Relaxed crystal structures

Rb2Li2ZrSe4 (C222), relaxed in r2SCAN+rVV10:
{"group": "C222", "cell": {"a": 6.215, "b": 13.669, "c": 6.199}, "sites": [["Rb", "4k", 0.25, 0.25, 0.2651], ["Li", "2a", 0, 0, 0], ["Li", "2c", 0.5, 0, 0.5], ["Zr", "2b", 0, 0.5, 0], ["Se", "8l", 0.2378, 0.397, 0.7628]]}

Rb4ZrSe4 (P42/nmc), relaxed in r2SCAN+rVV10:
{"group": "P4_2/nmc", "origin": 2, "cell": {"a": 9.545, "c": 7.489}, "sites": [["Rb", "8g", 0.25, 0.0281, 0.6037], ["Zr", "2a", 0.75, 0.25, 0.75], ["Se", "8g", 0.25, 0.5329, 0.0565]]}

Rb2ZrSe3 (C2/c), relaxed in r2SCAN+rVV10:
{"group": "C2/c", "cell": {"a": 12.554, "b": 9.12, "c": 7.122, "beta": 92.4}, "sites": [["Rb", "8f", 0.1562, 0.1669, 0.2282], ["Zr", "4e", 0, 0.5854, 0.25], ["Se", "4e", 0, 0.8564, 0.25], ["Se", "8f", 0.144, 0.4888, 0.5007]]}

Li2Se2 (P-1), relaxed in r2SCAN+rVV10:
{"group": "P-1", "cell": {"a": 4.333, "b": 4.558, "c": 5.347, "alpha": 107.89, "beta": 96.6, "gamma": 119.44}, "sites": [["Li", "2i", 0.1424, 0.3972, 0.2464], ["Se", "2i", 0.4437, 0.0304, 0.2232]]}

RbLi3Se2 (C2/m), relaxed in r2SCAN+rVV10:
{"group": "C2/m", "cell": {"a": 16.579, "b": 4.321, "c": 8.426, "beta": 114.4}, "sites": [["Rb", "4i", 0.1309, 0, 0.0436], ["Li", "4i", 0.0618, 0, 0.3945], ["Li", "4i", 0.3111, 0, 0.5409], ["Li", "4i", 0.4014, 0, 0.3595], ["Se", "4i", 0.1976, 0, 0.6684], ["Se", "4i", 0.4764, 0, 0.7375]]}

Li2Se (Fm-3m), relaxed in r2SCAN+rVV10:
{"group": "Fm-3m", "cell": {"a": 5.962}, "sites": [["Li", "8c", 0.25, 0.25, 0.25], ["Se", "4a", 0, 0, 0]]}
